Relaxed structures from a DFT study of the reaction SiH4(g) + Cl* → H* + SiH3Cl(g) (exchange with a surface group; the two bonds swap partners) at a surface Si atom on Cl-covered Si(001)-2×1, with one Ge atom just under the site

They can include metastable forms and reference structures, such as a clean host or a free molecule. Learned potentials proposed many of the starting structures, and made any amorphous part.

A slab (Cl16GeH36Si112), relaxed in r2SCAN+rVV10 with the first 64 atoms held:
165
Lattice="15.3748 0 0 0 15.3748 0 0 0 27.5" pbc="T T F"
H 1.922 0.789 6
H 5.766 0.789 6
H 9.609 0.789 6
H 13.453 0.789 6
H 1.922 3.055 6
H 5.766 3.055 6
H 9.609 3.055 6
H 13.453 3.055 6
H 1.922 4.633 6
H 5.766 4.633 6
H 9.609 4.633 6
H 13.453 4.633 6
H 1.922 6.899 6
H 5.766 6.899 6
H 9.609 6.899 6
H 13.453 6.899 6
H 1.922 8.476 6
H 5.766 8.476 6
H 9.609 8.476 6
H 13.453 8.476 6
H 1.922 10.742 6
H 5.766 10.742 6
H 9.609 10.742 6
H 13.453 10.742 6
H 1.922 12.32 6
H 5.766 12.32 6
H 9.609 12.32 6
H 13.453 12.32 6
H 1.922 14.586 6
H 5.766 14.586 6
H 9.609 14.586 6
H 13.453 14.586 6
Si 1.922 1.922 6.968
Si 5.766 1.922 6.968
Si 9.609 1.922 6.968
Si 13.453 1.922 6.968
Si 1.922 5.766 6.968
Si 5.766 5.766 6.968
Si 9.609 5.766 6.968
Si 13.453 5.766 6.968
Si 1.922 9.609 6.968
Si 5.766 9.609 6.968
Si 9.609 9.609 6.968
Si 13.453 9.609 6.968
Si 1.922 13.453 6.968
Si 5.766 13.453 6.968
Si 9.609 13.453 6.968
Si 13.453 13.453 6.968
Si 0 1.922 8.327
Si 3.844 1.922 8.327
Si 7.687 1.922 8.327
Si 11.531 1.922 8.327
Si 0 5.766 8.327
Si 3.844 5.766 8.327
Si 7.687 5.766 8.327
Si 11.531 5.766 8.327
Si 0 9.609 8.327
Si 3.844 9.609 8.327
Si 7.687 9.609 8.327
Si 11.531 9.609 8.327
Si 0 13.453 8.327
Si 3.844 13.453 8.327
Si 7.687 13.453 8.327
Si 11.531 13.453 8.327
Si 3.875 0 9.684
Si 7.658 0 9.684
Si 11.563 0 9.684
Si 15.345 0 9.684
Si 3.872 3.843 9.683
Si 7.657 3.844 9.685
Si 11.561 3.843 9.684
Si 15.343 3.844 9.684
Si 3.872 7.688 9.683
Si 7.657 7.687 9.685
Si 11.562 7.688 9.684
Si 15.343 7.688 9.684
Si 3.875 11.531 9.685
Si 7.658 11.531 9.684
Si 11.563 11.531 9.684
Si 15.345 11.531 9.684
Si 1.923 0 10.964
Si 9.611 0.001 10.964
Si 1.92 3.843 10.964
Si 9.61 3.844 10.965
Si 1.92 7.688 10.964
Si 9.61 7.687 10.965
Si 1.923 11.531 10.965
Si 9.611 11.53 10.964
Si 5.767 0.001 11.12
Si 13.454 0 11.118
Si 5.763 3.841 11.116
Si 13.452 3.845 11.12
Si 5.762 7.69 11.117
Si 13.452 7.687 11.12
Si 5.767 11.53 11.12
Si 13.454 11.532 11.118
Si 1.922 1.922 12.287
Si 9.611 1.922 12.288
Si 1.912 5.766 12.285
Si 9.621 5.766 12.284
Si 1.922 9.609 12.287
Si 9.611 9.609 12.288
Si 1.923 13.453 12.287
Si 9.611 13.453 12.285
Si 5.766 1.922 12.518
Si 13.455 1.921 12.515
Si 5.739 5.765 12.503
Si 13.451 5.766 12.521
Si 5.766 9.609 12.519
Si 13.455 9.61 12.515
Si 5.766 13.453 12.516
Si 13.455 13.453 12.515
Si 0.093 1.921 13.768
Si 3.751 1.921 13.768
Si 7.782 1.913 13.77
Si 11.442 1.919 13.767
Si 0.089 5.765 13.771
Si 3.739 5.765 13.765
Ge 7.763 5.765 13.799
Si 11.437 5.766 13.773
Si 0.093 9.609 13.769
Si 3.751 9.61 13.768
Si 7.782 9.617 13.77
Si 11.442 9.612 13.767
Si 0.094 13.453 13.768
Si 3.752 13.453 13.769
Si 7.781 13.453 13.764
Si 11.441 13.453 13.766
Si 0.713 -0.001 14.981
Si 3.132 0 14.982
Si 10.821 -0.001 14.981
Si 0.711 3.843 14.984
Si 3.13 3.843 14.981
Si 8.414 3.809 15.01
Si 10.831 3.837 14.988
Si 0.711 7.688 14.984
Si 3.13 7.688 14.98
Si 8.414 7.721 15.01
Si 10.831 7.694 14.988
Si 0.712 11.531 14.982
Si 3.131 11.531 14.982
Si 8.402 11.538 14.98
Si 10.821 11.533 14.981
Si 8.402 15.368 14.98
Cl 0.008 0 16.915
Cl 3.837 0.003 16.916
Cl 0.011 3.841 16.92
Cl 3.841 3.848 16.913
Cl 7.711 3.794 16.944
Cl 11.558 3.834 16.913
Cl 0.011 7.689 16.92
Cl 3.841 7.684 16.912
Cl 7.711 7.735 16.943
Cl 11.56 7.699 16.913
Cl 0.007 11.531 16.916
Cl 3.834 11.53 16.917
Cl 7.696 11.54 16.914
Cl 11.523 11.533 16.916
Cl 7.697 15.365 16.914
Cl 11.525 15.372 16.915
H 9.775 5.773 18.769
H 7.534 5.763 19.687
Si 8.979 5.741 20.015
H 9.291 4.503 20.77
H 9.312 6.922 20.847
